Relaxed structures: Fm-3m Ir(110) on Pnma GdAlO3(001)

4 cells of Ir(110) on 1 of GdAlO3(001), with [1-10] along [100]; the film is strained by −2.6% and −3.4% in the plane and +2.4% along its normal. The learned potential PET-MAD placed the film on the substrate, for up to three pairs of terminations. DFT then relaxed up to 6 Å on each side of the interface, with the rest of the substrate held and the rest of the film rigid, and the same atoms of each slab alone.

The strained slab of Fm-3m Ir(110) alone (Ir36), relaxed in r2SCAN+rVV10:
36
Lattice="5.2782 0 0 0 7.4027 0 0 0 24" pbc="T T F"
Ir 0.913 3.691 6.561
Ir 3.552 3.691 6.561
Ir 0.913 7.393 6.561
Ir 3.552 7.393 6.561
Ir 2.232 1.841 7.835
Ir 4.871 1.841 7.835
Ir 2.232 5.542 7.835
Ir 4.871 5.542 7.835
Ir 0.912 3.692 9.261
Ir 3.551 3.692 9.261
Ir 0.912 7.393 9.261
Ir 3.551 7.393 9.261
Ir 2.23 1.841 10.636
Ir 4.869 1.841 10.636
Ir 2.23 5.543 10.636
Ir 4.869 5.543 10.636
Ir 0.91 3.692 12.01
Ir 3.549 3.692 12.01
Ir 0.91 7.393 12.01
Ir 3.549 7.393 12.01
Ir 2.23 1.841 13.354
Ir 4.869 1.841 13.354
Ir 2.23 5.542 13.354
Ir 4.869 5.542 13.354
Ir 0.911 3.692 14.757
Ir 3.55 3.692 14.757
Ir 0.911 7.393 14.757
Ir 3.55 7.393 14.757
Ir 2.233 1.841 16.175
Ir 4.872 1.841 16.175
Ir 2.233 5.542 16.175
Ir 4.872 5.542 16.175
Ir 0.915 3.69 17.437
Ir 3.554 3.69 17.437
Ir 0.915 7.392 17.437
Ir 3.554 7.392 17.437

The interface (Al14Gd14Ir36O42), relaxed in r2SCAN+rVV10:
106
Lattice="5.2782 0 0 0 7.4027 0 0 0 44.8" pbc="T T F"
O 3.378 0.113 7.232
O 1.691 3.63 7.303
O 0.135 5.649 7.821
Gd 2.456 5.678 8.14
Gd 2.731 1.985 8.2
Al 0.186 3.82 8.293
Al 4.938 7.352 8.262
O 5.171 1.842 8.426
O 3.771 4.01 9.18
O 3.861 6.978 9.616
O 1.198 7.168 9.608
O 1.074 3.962 9.873
O 2.558 1.867 10.428
Gd 5.085 5.562 10.822
Gd 0.225 1.841 10.871
Al 2.645 3.71 10.863
Al 2.641 7.399 10.871
O 2.719 5.529 11.314
O 4.194 3.397 11.91
O 4.126 0.362 12.023
O 1.488 0.312 12.315
O 1.554 3.372 12.391
O 0.082 5.552 13.059
Gd 2.854 1.851 13.407
Al 0 0 13.456
Al 0 3.701 13.456
Gd 2.424 5.552 13.506
O 5.196 1.851 13.853
O 3.769 4.001 14.574
O 3.769 7.103 14.574
O 1.13 4.001 14.945
O 1.13 7.103 14.945
O 2.557 1.851 15.667
Gd 5.063 5.552 16.014
Al 2.639 0 16.064
Gd 0.215 1.851 16.113
Al 2.639 3.701 16.064
O 2.721 5.552 16.46
O 4.148 0.3 17.181
O 4.148 3.401 17.181
O 1.509 0.3 17.553
O 1.509 3.401 17.553
O 0.082 5.552 18.274
Gd 2.854 1.851 18.621
Al 0 0 18.671
Al 0 3.701 18.671
Gd 2.424 5.552 18.72
O 5.196 1.851 19.068
O 3.756 4.006 19.764
O 3.757 7.098 19.764
O 1.138 3.988 20.179
O 1.138 7.116 20.179
O 2.549 1.851 20.901
Gd 5.05 5.552 21.215
Al 2.662 0.014 21.299
Gd 0.241 1.85 21.31
Al 2.662 3.687 21.299
O 2.71 5.552 21.696
O 4.242 0.219 22.26
O 4.242 3.482 22.26
O 1.56 0.252 22.873
O 1.56 3.448 22.873
O 0.114 5.551 23.623
Al 5.177 0.051 23.785
Al 5.177 3.649 23.785
Gd 2.384 5.551 23.931
O 0.07 1.85 24.223
Gd 2.444 1.85 24.323
O 3.63 3.816 24.744
O 3.63 7.287 24.744
Ir 0.953 3.73 26.685
Ir 3.595 3.715 26.736
Ir 0.953 7.362 26.685
Ir 3.595 7.377 26.736
Ir 2.241 1.845 27.971
Ir 4.921 1.845 28.042
Ir 2.242 5.546 28.032
Ir 4.915 5.546 28.087
Ir 3.575 0.003 29.406
Ir 3.575 3.687 29.406
Ir 0.939 0.003 29.468
Ir 0.938 3.686 29.468
Ir 2.268 1.845 30.835
Ir 4.888 1.845 30.835
Ir 2.268 5.546 30.827
Ir 4.889 5.546 30.825
Ir 0.937 3.695 32.228
Ir 3.576 3.695 32.228
Ir 0.937 7.397 32.228
Ir 3.576 7.397 32.228
Ir 2.257 1.845 33.572
Ir 4.897 1.845 33.572
Ir 2.257 5.546 33.572
Ir 4.897 5.546 33.572
Ir 0.938 3.695 34.975
Ir 3.577 3.695 34.975
Ir 0.938 7.396 34.975
Ir 3.577 7.396 34.975
Ir 2.26 1.844 36.394
Ir 4.899 1.844 36.394
Ir 2.26 5.545 36.394
Ir 4.899 5.545 36.394
Ir 0.942 3.694 37.656
Ir 3.581 3.694 37.656
Ir 0.942 7.395 37.656
Ir 3.581 7.395 37.656
